Relaxed surfaces of FeSbO4 (I41md)

Miller indices refer to the conventional cell with roughly a = 6.5 Å, c = 6.2 Å. A slab's termination, or an adsorbate's site, needn't be the most stable one. Unless it was free, the lattice is the bulk crystal's, which may come from another functional.

A (100) slab (8 Fe, 32 O and 8 Sb atoms), relaxed in r2SCAN:
48
Lattice="6.1815 0 0 0 6.5467 0 0 0 26.6869" pbc="T T F"
O 4.594 0 7.025
O 1.588 0 7.113
Fe 6.14 0 8.064
Sb 3.118 0 8.255
O 6.153 2.035 8.271
O 3.133 2.063 8.312
O 3.133 4.484 8.312
O 6.153 4.512 8.271
Fe 1.487 3.273 8.603
Sb 4.674 3.273 8.585
O 1.593 0 9.643
O 4.582 0 9.62
O 1.508 3.273 10.468
O 4.688 3.273 10.516
Fe 4.568 0 11.53
Sb 1.59 0 11.598
O 0.036 1.275 11.688
O 3.07 1.307 11.682
O 3.07 5.24 11.682
O 0.036 5.272 11.688
Sb 0.043 3.273 11.817
Fe 3.023 3.273 11.851
O 4.673 3.273 13.046
O 1.526 3.273 13.072
O 1.582 0 13.641
O 4.617 0 13.615
Fe 6.114 0 14.836
Sb 3.134 0 14.87
O 3.127 1.999 14.999
O 6.161 1.967 15.005
O 3.127 4.548 14.999
O 6.161 4.58 15.005
Sb 4.681 3.273 15.089
Fe 1.477 3.273 15.156
O 1.597 0 16.171
O 4.599 0 16.219
O 4.684 3.273 17.044
O 1.491 3.273 17.067
Sb 1.583 0 18.102
Fe 4.578 0 18.084
O 0.042 1.211 18.375
O 3.062 1.239 18.416
Sb 0.027 3.273 18.432
O 0.042 5.336 18.375
O 3.062 5.308 18.416
Fe 3.049 3.273 18.623
O 4.678 3.273 19.574
O 1.503 3.273 19.662

A (110) slab (6 Fe, 24 O and 6 Sb atoms), relaxed in r2SCAN:
36
Lattice="5.5661 0 0 -2.1337 5.1409 0 0 0 27.6822" pbc="T T F"
O 4.266 0.895 7.039
O 0.299 3.448 7.067
Fe 0.826 5.053 7.979
Sb -1.019 2.497 8.078
O 2.814 1.902 8.826
O -1.047 4.37 8.902
O 0.085 1.751 9.516
O 1.812 4.408 9.481
Fe 1.793 2.605 10.347
Sb 3.444 5.087 10.381
O 1.626 0.744 11.252
O 3.378 3.331 11.265
O 4.407 0.73 11.804
O 0.596 3.352 11.77
Fe -0.994 2.613 12.683
Sb 0.659 5.089 12.683
O 2.903 1.731 13.573
O -0.935 4.374 13.585
O 0.131 1.804 14.097
O 1.836 4.302 14.109
Fe 0.073 0.042 14.999
Sb 1.726 2.519 14.999
O 1.663 0.782 15.912
O 3.34 3.301 15.878
O 4.445 0.76 16.418
O 0.559 3.314 16.43
Fe 2.86 0.035 17.335
Sb 4.511 2.516 17.301
O 2.879 1.837 18.202
O -0.982 4.321 18.166
O 0.019 1.799 18.78
O 1.747 4.472 18.856
Sb -2.086 5.067 19.604
Fe 1.893 2.483 19.703
O 1.366 0.877 20.615
O 3.199 3.465 20.644

A (310) slab (10 Fe, 40 O and 10 Sb atoms), relaxed in r2SCAN with the first 24 atoms held:
60
Lattice="6.1815 0 0 -3.0907 10.3512 0 0 0 25.2322" pbc="T T F"
O 0.041 4.305 11.073
O 3.066 4.332 11.063
O -1.57 9.942 11.28
O 1.586 9.951 11.308
Sb 1.585 3.105 11.472
Fe 4.565 3.105 11.472
O -1.505 6.611 11.637
O 1.52 6.62 11.664
O 0.041 1.906 11.872
O 3.066 1.878 11.881
Sb 0.04 0 12.508
Fe 3.02 0 12.508
O 3.131 8.445 13.143
O -0.025 8.473 13.134
O 1.586 3.741 13.378
O 4.611 3.731 13.351
Sb -1.506 7.246 13.543
Fe 1.474 7.246 13.543
O 1.52 0.409 13.735
O 4.677 0.4 13.707
O 3.131 6.046 13.942
O -0.025 6.019 13.952
Fe -0.071 4.14 14.578
Sb 3.131 4.14 14.578
O 4.605 2.071 7.108
O 1.599 2.046 7.179
Fe -0.03 1.98 8.173
Sb 3.122 2.04 8.343
O -0.023 0.099 8.741
O 3.135 0.089 8.776
O 1.553 5.816 9.21
O -1.493 5.84 9.267
Fe -1.582 9.315 9.487
Sb 1.596 9.333 9.455
O 1.58 2.439 9.607
O 4.6 2.452 9.59
O 3.096 8.108 9.621
O 0.036 8.148 9.657
Fe 3.082 6.119 10.252
Sb 0.048 6.175 10.385
O 3.119 2.252 15.309
O -0.03 2.28 15.351
O -1.514 7.911 15.417
O 1.525 7.932 15.459
Fe 1.492 0.948 15.552
Sb 4.673 1.003 15.556
O 1.587 4.505 15.773
O 4.61 4.516 15.82
O 0.03 10.297 16.149
O 3.076 10.281 16.186
Sb 0.023 8.259 16.746
Fe 3.04 8.271 16.87
O 0.041 6.375 17.373
O 3.058 6.378 17.462
Fe 4.612 4.942 17.702
Sb 1.578 5.093 17.66
O -1.551 8.682 17.791
O 1.551 8.711 17.879
O 3.066 4.009 18.272
O 0.06 4.099 18.294
